Relaxed surfaces of Ge4Al2Se3Ga2Te (R3m)

Miller indices refer to the conventional cell with roughly a = 3.9 Å, c = 69.5 Å. A slab's termination, or an adsorbate's site, needn't be the most stable one. Unless it was free, the lattice is the bulk crystal's, which may come from another functional.

A (0001) slab (2 Al, 2 Ga, 4 Ge, 3 Se and 1 Te atoms), relaxed in r2SCAN with the first 4 atoms held:
12
Lattice="3.9261 0 0 -1.963 3.4001 0 0 0 33.9605" pbc="T T F"
Ga 1.963 1.133 13.913
Te 0 0 15.233
Se 1.963 1.133 18.983
Al 0 0 20.026
Se 0 0 7.136
Ga 0 2.267 8.208
Ge 0 2.267 10.64
Ge 1.963 1.133 11.488
Ge 0 0 22.473
Ge 0 2.267 23.344
Al 0 2.267 25.791
Se 1.963 1.133 26.831

A (0001) slab (4 Al, 4 Ga, 8 Ge, 6 Se and 2 Te atoms), relaxed in r2SCAN with the first 12 atoms held:
24
Lattice="3.9261 0 0 -1.963 3.4001 0 0 0 57.026" pbc="T T F"
Se 1.963 1.133 18.535
Ga 0 0 19.611
Ge 0 0 22.043
Ge 0 2.267 22.892
Ga 0 2.267 25.319
Te 1.963 1.133 26.638
Se 0 2.267 30.388
Al 1.963 1.133 31.431
Ge 1.963 1.133 33.878
Ge 0 0 34.75
Al 0 0 37.2
Se 0 2.267 38.236
Se 0 0 7.135
Al 0 2.267 8.175
Ge 0 2.267 10.623
Ge 1.963 1.133 11.494
Al 1.963 1.133 13.942
Se 0 0 14.978
Se 0 0 41.793
Ga 0 2.267 42.869
Ge 0 2.267 45.301
Ge 1.963 1.133 46.149
Ga 1.963 1.133 48.574
Te 0 0 49.893
